Relaxed structures from a DFT study of an ordered alloy with Ga on 1 of 2 Al sites in AlN (P63mc); wurtzite structure, neutral AlGaN2 cell of symmetry P3m1, Ga fills whole (0001) planes, in shear on (10-10) along [-12-10]

They can include metastable forms, forms that only their symmetry keeps from distorting, and reference structures, such as a clean host or a free molecule. Many lattices were held, and may come from another functional.

The crystal with its guest (AlGaN2), relaxed in r2SCAN with the lattice free:
{"group": "P3m1", "cell": {"a": 3.144, "c": 5.097}, "sites": [["Al", "1c", "2/3", "1/3", 0.4983], ["Ga", "1b", "1/3", "2/3", 0.0004], ["N", "1b", "1/3", "2/3", 0.3858], ["N", "1c", "2/3", "1/3", 0.8695]]}

The crystal with its guest (1 Al, 1 Ga and 2 N atoms), relaxed in r2SCAN with its shear strain held at 1.4% and its other strains free:
4
Lattice="-1.5338 0 2.7234 3.1438 0 0 -0.0013 5.0961 0" pbc="T T T"
Ga 1.587 0.001 0.908
N 1.591 1.966 0.907
Al 0.023 2.54 1.815
N 0.017 4.431 1.816

The crystal with its guest (1 Al, 1 Ga and 2 N atoms), relaxed in r2SCAN with its shear strain held at 3.5% and its other strains free:
4
Lattice="-1.4753 -0.0001 2.7258 3.1412 0 0 -0.0036 5.095 0" pbc="T T T"
Ga 1.609 0.001 0.909
N 1.618 1.966 0.906
Al 0.057 2.539 1.817
N 0.041 4.43 1.82

The crystal with its guest (1 Al, 1 Ga and 2 N atoms), relaxed in r2SCAN with its shear strain held at 7% and its other strains free:
4
Lattice="-1.3747 0.0025 2.7339 3.1306 0 0 -0.007 5.092 0" pbc="T T T"
Ga 1.641 0.002 0.909
N 1.662 1.966 0.902
Al 0.115 2.539 1.824
N 0.082 4.429 1.832

The crystal with its guest (1 Al, 1 Ga and 2 N atoms), relaxed in r2SCAN with its shear strain held at 10.5% and its other strains free:
4
Lattice="-1.272 0.0044 2.7462 3.1158 0 0 -0.0084 5.0853 0" pbc="T T T"
Ga 1.671 0.002 0.911
N 1.704 1.965 0.896
Al 0.174 2.536 1.834
N 0.124 4.426 1.852

The crystal with its guest (1 Al, 1 Ga and 2 N atoms), relaxed in r2SCAN with its shear strain held at 14% and its other strains free:
4
Lattice="-1.1666 0.0058 2.7612 3.0957 0 0 -0.0183 5.0747 0" pbc="T T T"
N 1.739 1.963 0.887
Ga 1.682 5.076 0.912
Al 0.228 2.531 1.847
N 0.159 4.418 1.876

The crystal with its guest (1 Al, 1 Ga and 2 N atoms), relaxed in r2SCAN with its shear strain held at 17.5% and its other strains free:
4
Lattice="-1.0591 0.0087 2.7776 3.0712 0 0 -0.0231 5.0643 0" pbc="T T T"
N 1.777 1.961 0.877
Ga 1.701 5.065 0.913
Al 0.285 2.527 1.862
N 0.198 4.412 1.903

The crystal with its guest (1 Al, 1 Ga and 2 N atoms), relaxed in r2SCAN with its shear strain held at 21% and its other strains free:
4
Lattice="-0.95 0.0114 2.7947 3.0437 0 0 -0.0253 5.0481 0" pbc="T T T"
N 1.812 1.958 0.863
Ga 1.724 5.048 0.914
Al 0.34 2.519 1.878
N 0.241 4.401 1.935

The crystal with its guest (1 Al, 1 Ga and 2 N atoms), relaxed in r2SCAN with its shear strain held at 28% and its other strains free:
4
Lattice="-0.729 0.0131 2.824 2.9828 0 0 -0.0306 5.0067 0" pbc="T T T"
N 1.88 1.949 0.831
Ga 1.772 5.001 0.906
Al 0.444 2.492 1.915
N 0.328 4.372 1.996

The crystal with its guest (1 Al, 1 Ga and 2 N atoms), relaxed in r2SCAN with its shear strain held at 31.5% and its other strains free:
4
Lattice="-0.6167 0.0131 2.8339 2.9487 0 0 -0.0309 4.9788 0" pbc="T T T"
N 1.913 1.944 0.815
Ga 1.803 4.968 0.89
Al 0.489 2.473 1.941
N 0.375 4.354 2.021

The crystal with its guest (1 Al, 1 Ga and 2 N atoms), relaxed in r2SCAN with its shear strain held at 24.5% and its other strains free:
4
Lattice="-0.8399 0.0128 2.8109 3.0139 0 0 -0.0308 5.0287 0" pbc="T T T"
N 1.846 1.954 0.848
Ga 1.744 5.026 0.911
Al 0.392 2.507 1.897
N 0.281 4.388 1.966

The crystal with its guest (AlGaN2), relaxed in PBEsol with the lattice free:
{"group": "P3m1", "cell": {"a": 3.148, "c": 5.1}, "sites": [["Al", "1c", "2/3", "1/3", 0.4981], ["Ga", "1b", "1/3", "2/3", 0.0004], ["N", "1b", "1/3", "2/3", 0.3852], ["N", "1c", "2/3", "1/3", 0.8703]]}

The crystal with its guest (1 Al, 1 Ga and 2 N atoms), relaxed in PBEsol with its shear strain held at 1.4% and its other strains free:
4
Lattice="-1.5357 0.0001 2.727 3.1478 0 0 -0.0016 5.0995 0" pbc="T T T"
Ga 1.589 0.002 0.909
N 1.593 1.965 0.909
Al 0.023 2.54 1.818
N 0.016 4.438 1.818

The crystal with its guest (1 Al, 1 Ga and 2 N atoms), relaxed in PBEsol with its shear strain held at 3.5% and its other strains free:
4
Lattice="-1.4769 0.0004 2.7294 3.1446 0 0 -0.0045 5.0985 0" pbc="T T T"
Ga 1.611 0.002 0.909
N 1.621 1.964 0.907
Al 0.057 2.54 1.82
N 0.04 4.438 1.822

The crystal with its guest (1 Al, 1 Ga and 2 N atoms), relaxed in PBEsol with its shear strain held at 7% and its other strains free:
4
Lattice="-1.3764 0.002 2.7375 3.1345 0 0 -0.0086 5.0948 0" pbc="T T T"
Ga 1.643 0.002 0.911
N 1.665 1.964 0.903
Al 0.114 2.538 1.826
N 0.079 4.436 1.835

The crystal with its guest (1 Al, 1 Ga and 2 N atoms), relaxed in PBEsol with its shear strain held at 10.5% and its other strains free:
4
Lattice="-1.273 0.0041 2.7496 3.1185 0 0 -0.0145 5.0883 0" pbc="T T T"
Ga 1.673 0.003 0.912
N 1.705 1.963 0.896
Al 0.171 2.536 1.836
N 0.117 4.432 1.855

The crystal with its guest (1 Al, 1 Ga and 2 N atoms), relaxed in PBEsol with its shear strain held at 14% and its other strains free:
4
Lattice="-1.1669 0.0067 2.7649 3.0972 0 0 -0.0217 5.0789 0" pbc="T T T"
Ga 1.7 0.002 0.915
N 1.743 1.962 0.886
Al 0.226 2.532 1.849
N 0.154 4.426 1.881

The crystal with its guest (1 Al, 1 Ga and 2 N atoms), relaxed in PBEsol with its shear strain held at 17.5% and its other strains free:
4
Lattice="-1.0583 0.011 2.7827 3.0709 0 0 -0.0285 5.0664 0" pbc="T T T"
N 1.777 1.96 0.873
Ga 1.697 5.069 0.916
Al 0.281 2.527 1.864
N 0.192 4.419 1.911

The crystal with its guest (1 Al, 1 Ga and 2 N atoms), relaxed in PBEsol with its shear strain held at 21% and its other strains free:
4
Lattice="-0.9495 0.0141 2.7981 3.0442 0 0 -0.0333 5.0503 0" pbc="T T T"
N 1.815 1.957 0.86
Ga 1.717 5.052 0.916
Al 0.335 2.519 1.88
N 0.231 4.408 1.941

The crystal with its guest (1 Al, 1 Ga and 2 N atoms), relaxed in PBEsol with its shear strain held at 28% and its other strains free:
4
Lattice="-0.7275 0.0161 2.827 2.9818 0 0 -0.0417 5.0053 0" pbc="T T T"
N 1.882 1.949 0.828
Ga 1.763 5.001 0.904
Al 0.434 2.49 1.921
N 0.314 4.377 2

The crystal with its guest (1 Al, 1 Ga and 2 N atoms), relaxed in PBEsol with its shear strain held at 24.5% and its other strains free:
4
Lattice="-0.8387 0.0159 2.8141 3.0134 0 0 -0.039 5.0297 0" pbc="T T T"
N 1.849 1.953 0.844
Ga 1.737 5.029 0.912
Al 0.386 2.507 1.9
N 0.27 4.394 1.972

The crystal with its guest (AlGaN2), relaxed in RPBE with the lattice free:
{"group": "P3m1", "cell": {"a": 3.193, "c": 5.177}, "sites": [["Al", "1a", 0, 0, 0.4984], ["Ga", "1c", "2/3", "1/3", 0.0003], ["N", "1a", 0, 0, 0.8689], ["N", "1c", "2/3", "1/3", 0.3865]]}

The crystal with its guest (1 Al, 1 Ga and 2 N atoms), relaxed in RPBE with its shear strain held at 1.4% and its other strains free:
4
Lattice="-1.5575 0.0001 2.7657 3.1924 0 0 -0.0011 5.1775 0" pbc="T T T"
Ga 1.611 0.001 0.922
N 1.616 2.001 0.922
Al 0.024 2.581 1.844
N 0.017 4.499 1.844

The crystal with its guest (1 Al, 1 Ga and 2 N atoms), relaxed in RPBE with its shear strain held at 3.5% and its other strains free:
4
Lattice="-1.498 0.0004 2.7681 3.1895 0 0 -0.0033 5.1767 0" pbc="T T T"
Ga 1.632 0.001 0.922
N 1.644 2.001 0.92
Al 0.06 2.58 1.846
N 0.042 4.498 1.848

The crystal with its guest (1 Al, 1 Ga and 2 N atoms), relaxed in RPBE with its shear strain held at 7% and its other strains free:
4
Lattice="-1.3964 0.0017 2.776 3.1799 0 0 -0.0073 5.1731 0" pbc="T T T"
Ga 1.665 0.002 0.923
N 1.687 2 0.917
Al 0.119 2.579 1.852
N 0.083 4.496 1.86

The crystal with its guest (1 Al, 1 Ga and 2 N atoms), relaxed in RPBE with its shear strain held at 10.5% and its other strains free:
4
Lattice="-1.2918 0.0035 2.7879 3.1643 0 0 -0.011 5.1676 0" pbc="T T T"
Ga 1.695 0.002 0.926
N 1.729 1.999 0.909
Al 0.178 2.577 1.861
N 0.124 4.492 1.88

The crystal with its guest (1 Al, 1 Ga and 2 N atoms), relaxed in RPBE with its shear strain held at 14% and its other strains free:
4
Lattice="-1.1848 0.0064 2.803 3.1439 0 0 -0.0165 5.1599 0" pbc="T T T"
Ga 1.722 0.003 0.928
N 1.767 1.998 0.9
Al 0.236 2.575 1.873
N 0.164 4.488 1.904

The crystal with its guest (1 Al, 1 Ga and 2 N atoms), relaxed in RPBE with its shear strain held at 17.5% and its other strains free:
4
Lattice="-1.0761 0.0088 2.82 3.12 0 0 -0.0234 5.1481 0" pbc="T T T"
Ga 1.748 0.002 0.93
N 1.804 1.995 0.889
Al 0.293 2.57 1.888
N 0.202 4.48 1.933

The crystal with its guest (1 Al, 1 Ga and 2 N atoms), relaxed in RPBE with its shear strain held at 21% and its other strains free:
4
Lattice="-0.9658 0.011 2.8371 3.093 0 0 -0.0298 5.1343 0" pbc="T T T"
N 1.839 1.992 0.876
Ga 1.744 5.136 0.931
Al 0.349 2.563 1.904
N 0.241 4.47 1.964

The crystal with its guest (1 Al, 1 Ga and 2 N atoms), relaxed in RPBE with its shear strain held at 24.5% and its other strains free:
4
Lattice="-0.8541 0.0147 2.8543 3.0632 0 0 -0.0324 5.1172 0" pbc="T T T"
N 1.874 1.989 0.862
Ga 1.765 5.119 0.929
Al 0.405 2.556 1.922
N 0.285 4.459 1.996

The crystal with its guest (1 Al, 1 Ga and 2 N atoms), relaxed in RPBE with its shear strain held at 28% and its other strains free:
4
Lattice="-0.7421 0.0156 2.8669 3.0328 0 0 -0.0315 5.0972 0" pbc="T T T"
N 1.909 1.984 0.847
Ga 1.794 5.096 0.923
Al 0.457 2.543 1.941
N 0.333 4.445 2.024

The crystal with its guest (1 Al, 1 Ga and 2 N atoms), relaxed in RPBE with its shear strain held at 31.5% and its other strains free:
4
Lattice="-0.6285 0.014 2.8769 2.9991 0 0 -0.0289 5.0717 0" pbc="T T T"
N 1.944 1.979 0.83
Ga 1.828 5.066 0.91
Al 0.506 2.524 1.964
N 0.384 4.426 2.05

The crystal with its guest (1 Al, 1 Ga and 2 N atoms), relaxed in RPBE with its shear strain held at 29.75% and its other strains free:
4
Lattice="-0.685 0.0147 2.8729 3.0154 0 0 -0.0338 5.0858 0" pbc="T T T"
N 1.925 1.981 0.838
Ga 1.807 5.082 0.918
Al 0.481 2.535 1.952
N 0.356 4.437 2.038

The crystal with its guest (1 Al, 1 Ga and 2 N atoms), relaxed in RPBE with its shear strain held at 26.28% and its other strains free:
4
Lattice="-0.797 0.0145 2.8609 3.0474 0 0 -0.0332 5.107 0" pbc="T T T"
N 1.892 1.986 0.854
Ga 1.779 5.107 0.926
Al 0.431 2.548 1.932
N 0.308 4.452 2.01
